Relaxed surfaces of CoSbSe (Pmn21)

Miller indices refer to the conventional cell with roughly a = 3.7 Å, b = 5.0 Å, c = 6.0 Å. A slab's termination, or an adsorbate's site, needn't be the most stable one. Unless it was free, the lattice is the bulk crystal's, which may come from another functional.

A (110) slab (6 Co, 6 Sb and 6 Se atoms), relaxed in r2SCAN+rVV10:
18
Lattice="5.9598 0 0 0 6.2117 0 0 0 21.5297" pbc="T T F"
Sb 5.121 5.495 7.19
Se 3.826 2.313 7.338
Co 5.9 1.491 7.987
Co 3.065 4.388 8.032
Se 0.818 3.665 8.272
Sb 2.186 0.509 8.411
Sb 5.125 1.178 10.218
Se 3.806 4.327 10.168
Co 5.947 3.483 10.658
Co 2.967 0.218 10.872
Sb 2.145 2.524 11.311
Se 0.827 5.587 11.361
Sb 5.166 3.193 13.119
Se 3.798 0.037 13.257
Co 2.92 2.211 13.543
Co 0.085 5.526 13.498
Se 0.846 1.388 14.191
Sb 2.141 4.418 14.34

A (110) slab with H added as an adsorbate (6 Co, 1 H, 6 Sb and 6 Se atoms), relaxed in r2SCAN+rVV10 with the first 10 atoms held:
19
Lattice="5.9598 0 0 0 6.2117 0 0 0 21.5297" pbc="T T F"
Sb 5.121 5.495 5.94
Se 3.826 2.313 6.088
Co 5.9 1.491 6.737
Co 3.065 4.388 6.782
Se 0.818 3.665 7.022
Sb 2.186 0.509 7.161
Se 3.806 4.327 8.918
Sb 5.125 1.178 8.968
Co 5.947 3.483 9.408
Co 2.967 0.218 9.622
Sb 2.134 2.532 10.083
Se 0.816 5.62 10.114
Sb 5.186 3.172 11.872
Se 3.798 0.04 11.96
Co 2.924 2.211 12.308
Co 0.051 5.476 12.351
Se 0.839 1.42 13.048
Sb 2.178 4.436 13.081
H 5.59 5.206 13.733

A (110) slab with H added as an adsorbate (6 Co, 1 H, 6 Sb and 6 Se atoms), relaxed in r2SCAN+rVV10 with the first 10 atoms held:
19
Lattice="5.9598 0 0 0 6.2117 0 0 0 21.5297" pbc="T T F"
Sb 5.121 5.495 5.94
Se 3.826 2.313 6.088
Co 5.9 1.491 6.737
Co 3.065 4.388 6.782
Se 0.818 3.665 7.022
Sb 2.186 0.509 7.161
Se 3.806 4.327 8.918
Sb 5.125 1.178 8.968
Co 5.947 3.483 9.408
Co 2.967 0.218 9.622
Sb 2.149 2.51 10.039
Se 0.817 5.615 10.096
Sb 5.169 3.227 11.891
Se 3.816 0.1 11.98
Co 2.921 2.25 12.324
Co 0.054 5.571 12.284
Se 0.851 1.436 13.02
Sb 2.145 4.498 13.006
H 2.574 4.786 14.645

A (110) slab (6 Co, 6 Sb and 6 Se atoms), relaxed in HSE06+D4 with the first 10 atoms held:
18
Lattice="5.9598 0 0 0 6.2117 0 0 0 21.5297" pbc="T T F"
Sb 5.121 5.495 5.94
Se 3.826 2.313 6.088
Co 5.9 1.491 6.737
Co 3.065 4.388 6.782
Se 0.818 3.665 7.022
Sb 2.186 0.509 7.161
Se 3.806 4.327 8.918
Sb 5.125 1.178 8.968
Co 5.947 3.483 9.408
Co 2.967 0.218 9.622
Sb 2.163 2.542 10.041
Se 0.805 5.611 10.074
Sb 5.186 3.237 11.81
Se 3.769 0.095 11.924
Co 0.073 5.585 12.216
Co 2.939 2.279 12.272
Se 0.846 1.473 12.871
Sb 2.155 4.498 13.013

A (110) slab with H added as an adsorbate (6 Co, 1 H, 6 Sb and 6 Se atoms, net moment 1 μB), relaxed in HSE06+D4 with the first 10 atoms held:
19
Lattice="5.9598 0 0 0 6.2117 0 0 0 21.5297" pbc="T T F"
Sb 5.121 5.495 5.94
Se 3.826 2.313 6.088
Co 5.9 1.491 6.737
Co 3.065 4.388 6.782
Se 0.818 3.665 7.022
Sb 2.186 0.509 7.161
Se 3.806 4.327 8.918
Sb 5.125 1.178 8.968
Co 5.947 3.483 9.408
Co 2.967 0.218 9.622
Sb 2.183 2.574 10.011
Se 0.792 5.635 10.038
Sb 5.201 3.247 11.864
Se 3.779 0.125 11.982
Co 2.937 2.287 12.373
Co 0.027 5.61 12.379
Sb 2.169 4.57 13.021
Se 0.818 1.54 13.077
H 2.644 4.798 14.648
